Relaxed structures: P63/mmc Mg(10-10) on R-3m ScAlCO(01-12)

2 cells of Mg(10-10) on 1 of ScAlCO(01-12), with [1-210] along [2-1-10]; the film is strained by +4.0% and −2.7% in the plane and −1.1% along its normal. The learned potential PET-MAD placed the film on the substrate, for up to three pairs of terminations. DFT then relaxed up to 6 Å on each side of the interface, with the rest of the substrate held and the rest of the film rigid, and the same atoms of each slab alone.

The interface (16 Al, 16 C, 20 Mg, 16 O and 16 Sc atoms), relaxed in r2SCAN+rVV10:
84
Lattice="3.2685 0 0 0 10.1924 0 0 0 48" pbc="T T F"
O 3.268 7.31 6.743
Al 0 9.09 6.651
C 1.634 9.965 7.103
Sc 3.267 1.524 7.779
Sc 1.634 6.602 7.792
C 1.634 2.939 8.43
O 0 5.702 8.873
Al 1.635 9.67 9.132
Al 3.267 3.886 9.168
O 1.633 7.838 9.446
C 0.001 0.344 9.871
Sc 1.634 1.984 10.556
Sc 3.268 6.981 10.567
C 0 3.585 11.2
O 1.635 6.244 11.669
Al 0 10.181 11.871
Al 1.634 4.44 11.992
O 0 8.38 12.21
C 1.634 0.864 12.666
Sc 0 2.476 13.322
Sc 1.634 7.572 13.322
C 1.634 4.088 13.979
O 0 6.764 14.435
Al 1.634 0.512 14.652
Al 0 4.964 14.774
O 1.634 8.904 14.992
C 0 1.388 15.448
Sc 1.634 3 16.104
Sc 0 8.096 16.104
C 0 4.612 16.76
O 1.634 7.288 17.216
Al 0 1.036 17.434
Al 1.634 5.488 17.556
O 0 9.428 17.773
C 1.634 1.912 18.229
Sc 0 3.524 18.886
Sc 1.634 8.62 18.886
C 1.634 5.136 19.542
O 0 7.812 19.998
Al 1.634 1.56 20.216
Al 0 6.012 20.337
O 1.634 9.952 20.555
C 0 2.436 21.011
Sc 1.634 4.048 21.667
Sc 0 9.144 21.667
C 0 5.66 22.324
O 1.634 8.336 22.78
Al 0 2.081 22.991
Al 1.634 6.537 23.113
O 0 0.283 23.32
C 1.634 2.96 23.793
Sc 3.268 4.554 24.424
Sc 1.634 9.692 24.44
C 1.633 6.173 25.107
O 3.268 8.862 25.525
Al 1.634 2.609 25.797
Al 3.267 7.069 25.847
O 1.633 0.805 26.088
C 3.268 3.556 26.561
Sc 1.633 5.082 27.168
Sc 3.268 10.185 27.243
C 3.265 6.76 27.859
O 1.633 9.408 28.339
Al 1.631 7.634 28.521
Mg 3.267 2.781 28.631
Mg 3.261 5.875 29.922
Mg 1.642 0.498 30.009
Mg 1.63 3.693 30.934
Mg 1.61 6.795 32.334
Mg 1.581 1.576 32.828
Mg 3.228 9.268 33.193
Mg 3.242 4.268 33.44
Mg 3.228 1.704 35.325
Mg 3.228 6.801 35.325
Mg 1.593 4.253 36.154
Mg 1.593 9.349 36.154
Mg 1.592 1.706 38.057
Mg 1.592 6.802 38.057
Mg 3.224 4.251 38.824
Mg 3.224 9.348 38.824
Mg 3.226 1.703 40.785
Mg 3.226 6.799 40.785
Mg 1.59 4.25 41.484
Mg 1.59 9.347 41.484

The slab of R-3m ScAlCO(01-12) alone (16 Al, 16 C, 16 O and 16 Sc atoms), relaxed in r2SCAN+rVV10:
64
Lattice="3.2685 0 0 0 10.1924 0 0 0 35.84" pbc="T T F"
Al 0 9.09 7.081
O 3.268 7.31 7.173
C 1.634 9.965 7.532
Sc 3.267 1.524 8.209
Sc 1.634 6.602 8.221
C 1.634 2.939 8.859
O 0 5.702 9.302
Al 3.267 3.886 9.598
Al 1.635 9.67 9.562
O 1.633 7.838 9.876
C 0.001 0.344 10.301
Sc 1.634 1.984 10.986
Sc 3.268 6.981 10.997
C 0 3.585 11.63
O 1.635 6.244 12.098
Al 0 10.181 12.3
Al 1.634 4.44 12.422
O 0 8.38 12.64
C 1.634 0.864 13.096
Sc 0 2.476 13.752
Sc 1.634 7.572 13.752
C 1.634 4.088 14.409
O 0 6.764 14.864
Al 1.634 0.512 15.082
Al 0 4.964 15.204
O 1.634 8.904 15.421
C 0 1.388 15.877
Sc 1.634 3 16.534
Sc 0 8.096 16.534
C 0 4.612 17.19
O 1.634 7.288 17.646
Al 0 1.036 17.864
Al 1.634 5.488 17.985
O 0 9.428 18.203
C 1.634 1.912 18.659
Sc 0 3.524 19.315
Sc 1.634 8.62 19.315
C 1.634 5.136 19.972
O 0 7.812 20.428
Al 1.634 1.56 20.645
Al 0 6.012 20.767
O 1.634 9.952 20.985
C 0 2.436 21.441
Sc 1.634 4.048 22.097
Sc 0 9.144 22.097
C 0 5.66 22.753
O 1.634 8.336 23.209
Al 0 2.089 23.419
Al 1.634 6.531 23.553
O 0 0.284 23.749
C 1.634 2.955 24.217
Sc 0 4.539 24.872
Sc 1.634 9.714 24.854
C 1.634 6.169 25.552
O 0 8.876 25.971
Al 1.634 2.625 26.244
Al 0 7.045 26.296
O 1.634 0.818 26.52
C 0 3.568 26.991
Sc 1.634 4.996 27.641
Sc 0 10.14 27.619
C 0 6.746 28.319
O 1.634 9.425 28.659
Al 1.635 7.645 28.753

The strained slab of P63/mmc Mg(10-10) alone (20 Mg atoms), relaxed in r2SCAN+rVV10:
20
Lattice="3.2685 0 0 0 10.1924 0 0 0 25.6" pbc="T T F"
Mg 3.208 1.655 7.029
Mg 3.208 6.751 7.029
Mg 1.574 4.203 7.686
Mg 1.574 9.299 7.686
Mg 1.574 1.654 9.688
Mg 1.574 6.751 9.688
Mg 3.208 4.203 10.451
Mg 3.208 9.299 10.451
Mg 3.208 1.654 12.383
Mg 3.208 6.751 12.383
Mg 1.574 4.203 13.213
Mg 1.574 9.299 13.213
Mg 1.573 1.656 15.116
Mg 1.573 6.752 15.116
Mg 3.205 4.201 15.883
Mg 3.205 9.298 15.883
Mg 3.206 1.653 17.843
Mg 3.206 6.749 17.843
Mg 1.571 4.201 18.543
Mg 1.571 9.297 18.543
